Relaxed point defects in Cu3Al (Pmmn)

Each is one defect in a periodic cell, named by the atoms that it adds and removes. Nearby atoms may have rearranged, and its site needn't be the most stable one. Unless it was free, the lattice is the bulk crystal's, which may come from another functional.

Ni in place of one Cu atom (Al16Cu47Ni), relaxed in r2SCAN:
64
Lattice="8.3787 -5.1192 0 8.3787 5.1192 0 0 5.1192 8.9848" pbc="T T T"
Ni 9.426 -3.839 0.718
Al 5.237 -1.28 0.738
Al 9.426 -1.326 0.737
Al 13.615 -1.28 0.738
Cu 5.237 1.28 0.743
Cu 9.426 1.28 0.744
Cu 13.615 1.28 0.743
Al 9.426 3.885 0.737
Cu 7.332 -2.561 1.52
Cu 3.142 0.001 1.52
Cu 7.337 -0.006 1.511
Cu 11.515 -0.006 1.511
Cu 3.142 2.558 1.52
Cu 7.337 2.566 1.511
Cu 11.515 2.566 1.511
Cu 7.332 5.121 1.52
Cu 9.426 -2.572 2.974
Cu 5.239 0.006 2.976
Cu 9.426 0.001 2.972
Cu 13.613 0.006 2.976
Cu 5.239 2.554 2.976
Cu 9.426 2.558 2.972
Cu 13.613 2.554 2.976
Cu 9.426 5.132 2.974
Cu 7.329 -1.28 3.746
Cu 3.144 3.839 3.746
Cu 7.329 3.839 3.746
Cu 11.523 3.839 3.746
Al 3.14 1.28 3.758
Al 7.335 1.28 3.755
Al 11.517 1.28 3.755
Al 7.333 6.399 3.758
Al 9.426 -1.279 5.221
Cu 5.237 1.28 5.237
Cu 9.426 1.28 5.232
Cu 13.615 1.28 5.237
Al 5.237 3.839 5.228
Al 9.426 3.838 5.221
Al 13.615 3.839 5.228
Cu 9.426 6.399 5.248
Cu 7.331 -0.002 6.009
Cu 3.143 2.566 6.009
Cu 7.331 2.561 6.009
Cu 11.521 2.561 6.009
Cu 3.143 5.117 6.009
Cu 7.33 5.113 6.009
Cu 11.522 5.113 6.009
Cu 7.33 7.685 6.009
Cu 9.426 -0.001 7.455
Cu 5.249 2.551 7.473
Cu 9.426 2.56 7.455
Cu 13.604 2.551 7.473
Cu 5.225 5.128 7.473
Cu 9.426 5.122 7.475
Cu 13.627 5.128 7.473
Cu 9.426 7.676 7.475
Cu 3.144 3.838 8.24
Cu 7.33 3.841 8.24
Cu 11.522 3.841 8.24
Al 7.33 6.399 8.248
Al 11.522 6.399 8.248
Cu 7.33 8.957 8.24
Al 7.373 1.28 8.276
Al 3.1 6.399 8.276

Ni in place of one Al atom (Al15Cu48Ni), relaxed in r2SCAN:
64
Lattice="8.3787 -5.1192 0 8.3787 5.1192 0 0 5.1192 8.9848" pbc="T T T"
Al 5.233 -1.28 0.731
Ni 9.426 -1.28 0.734
Al 13.62 -1.28 0.731
Cu 5.237 1.28 0.746
Cu 13.615 1.28 0.746
Al 9.426 3.839 0.747
Cu 9.426 -3.81 0.753
Cu 9.426 1.25 0.753
Cu 7.349 -2.541 1.503
Cu 3.137 0 1.512
Cu 7.349 -0.019 1.503
Cu 11.504 -0.019 1.503
Cu 3.125 2.579 1.503
Cu 7.337 2.559 1.512
Cu 11.515 2.559 1.512
Cu 7.337 5.119 1.512
Cu 9.426 -2.548 2.958
Cu 5.239 0.003 2.972
Cu 9.426 -0.011 2.958
Cu 13.613 0.003 2.972
Cu 5.235 2.556 2.972
Cu 9.426 2.551 2.987
Cu 13.617 2.556 2.972
Cu 9.426 5.128 2.987
Cu 7.341 -1.28 3.735
Cu 3.132 3.839 3.735
Cu 7.335 3.839 3.742
Cu 11.517 3.839 3.742
Al 3.146 1.282 3.751
Al 7.327 1.277 3.751
Al 11.525 1.277 3.751
Al 7.327 6.401 3.751
Al 9.426 -1.28 5.232
Cu 5.237 1.28 5.236
Cu 13.615 1.28 5.236
Al 5.238 3.839 5.219
Al 9.426 3.839 5.237
Al 13.614 3.839 5.219
Cu 9.426 1.283 5.25
Cu 9.426 6.396 5.25
Cu 7.331 -0.003 6.006
Cu 3.142 2.562 6.006
Cu 7.333 2.564 6.009
Cu 11.519 2.564 6.009
Cu 3.142 5.116 6.006
Cu 7.333 5.115 6.009
Cu 11.519 5.115 6.009
Cu 7.331 7.681 6.006
Cu 9.426 0.009 7.473
Cu 5.238 2.559 7.467
Cu 9.426 2.57 7.502
Cu 13.614 2.559 7.467
Cu 5.238 5.12 7.467
Cu 9.426 5.108 7.502
Cu 13.614 5.12 7.467
Cu 9.426 7.67 7.473
Cu 3.131 3.839 8.24
Cu 7.343 8.959 8.24
Al 7.328 1.286 8.255
Cu 7.349 3.839 8.259
Cu 11.503 3.839 8.259
Al 3.146 6.406 8.255
Al 7.328 6.392 8.255
Al 11.524 6.392 8.255
